Relaxed point defects in Ca6MgCu22 (Fm-3m)

Each is one defect in a periodic cell, named by the atoms that it adds and removes. Nearby atoms may have rearranged, and its site needn't be the most stable one. Unless it was free, the lattice is the bulk crystal's, which may come from another functional.

One interstitial H atom (Ca6Cu22HMg), relaxed in r2SCAN with the lattice free:
30
Lattice="6.1049 0 -6.1049 -6.1049 -6.1049 0 0 6.1049 -6.105" pbc="T T T"
Cu 3.035 3.032 -12.19
H 6.087 6.085 -12.19
Cu 2.134 2.131 -10.039
Cu 3.936 3.934 -10.039
Ca -0.018 -0.02 -9.595
Cu 3.035 -0.02 -9.138
Cu -0.018 3.032 -9.138
Cu 6.087 3.032 -9.138
Cu 3.035 6.085 -9.138
Cu 3.936 2.131 -8.237
Cu 2.134 3.934 -8.237
Cu -1.597 -1.6 -7.665
Cu 1.562 -1.6 -7.665
Cu -1.597 1.559 -7.665
Cu 1.562 1.559 -7.665
Ca -0.018 -3.53 -6.085
Ca -3.527 -0.02 -6.085
Mg -0.018 -0.02 -6.085
Ca 3.492 -0.02 -6.085
Cu 3.035 3.032 -6.085
Ca -0.018 3.489 -6.085
Cu -1.597 -1.6 -4.506
Cu 1.562 -1.6 -4.506
Cu -1.597 1.559 -4.506
Cu 1.562 1.559 -4.506
Cu -2.169 -3.974 -3.934
Cu -3.971 -2.171 -3.934
Ca -0.018 -0.02 -2.576
Cu -3.971 -3.974 -2.132
Cu -2.169 -2.171 -2.132
